Relaxed structures: F-43m AlSb(110) on I41/amd HfSiO4(100)

3 cells of AlSb(110) on 2 of HfSiO4(100), with [001] along [001]; the film is strained by +0.3% and −3.3% in the plane and +1.4% along its normal. The learned potential PET-MAD placed the film on the substrate, for up to three pairs of terminations. DFT then relaxed up to 6 Å on each side of the interface, with the rest of the substrate held and the rest of the film rigid, and the same atoms of each slab alone.

The strained slab of F-43m AlSb(110) alone (33 Al and 33 Sb atoms), relaxed in r2SCAN+rVV10:
66
Lattice="5.9625 0 0 0 13.114 0 0 0 35.84" pbc="T T F"
Sb 4.922 1.643 6.59
Sb 4.922 6.014 6.59
Sb 4.922 10.386 6.59
Al 3.674 3.829 7.391
Al 3.675 8.2 7.391
Al 3.674 12.571 7.391
Al 0.179 1.642 8.979
Al 0.179 6.013 8.979
Al 0.179 10.385 8.979
Sb 1.698 3.828 9.123
Sb 1.698 8.199 9.123
Sb 1.698 12.57 9.123
Sb 4.722 1.639 11.262
Al 3.21 3.825 11.318
Sb 4.722 6.011 11.261
Al 3.21 8.196 11.318
Sb 4.722 10.382 11.261
Al 3.21 12.568 11.318
Al 0.213 1.634 13.499
Sb 1.712 3.819 13.499
Al 0.213 6.006 13.499
Sb 1.712 8.191 13.499
Al 0.213 10.377 13.499
Sb 1.712 12.562 13.499
Sb 4.694 1.634 15.709
Al 3.194 3.82 15.709
Sb 4.694 6.005 15.709
Al 3.194 8.191 15.709
Sb 4.694 10.376 15.709
Al 3.194 12.563 15.709
Al 0.213 1.634 17.919
Sb 1.712 3.819 17.919
Al 0.213 6.006 17.919
Sb 1.712 8.191 17.919
Al 0.213 10.377 17.919
Sb 1.712 12.562 17.919
Sb 4.694 1.634 20.13
Al 3.194 3.82 20.13
Sb 4.694 6.005 20.13
Al 3.194 8.191 20.13
Sb 4.694 10.376 20.13
Al 3.194 12.563 20.13
Al 0.213 1.634 22.34
Sb 1.712 3.819 22.34
Al 0.213 6.006 22.34
Sb 1.712 8.191 22.34
Al 0.213 10.377 22.34
Sb 1.712 12.562 22.34
Al 3.216 3.828 24.521
Al 3.216 8.199 24.521
Al 3.216 12.571 24.521
Sb 4.724 1.643 24.575
Sb 4.724 6.014 24.575
Sb 4.724 10.385 24.575
Sb 1.7 3.835 26.706
Sb 1.7 8.206 26.706
Sb 1.7 12.577 26.706
Al 0.183 1.65 26.863
Al 0.183 6.021 26.863
Al 0.183 10.392 26.863
Al 3.683 3.833 28.428
Al 3.683 8.204 28.428
Al 3.683 12.576 28.428
Sb 4.914 1.647 29.236
Sb 4.914 6.018 29.236
Sb 4.914 10.389 29.236
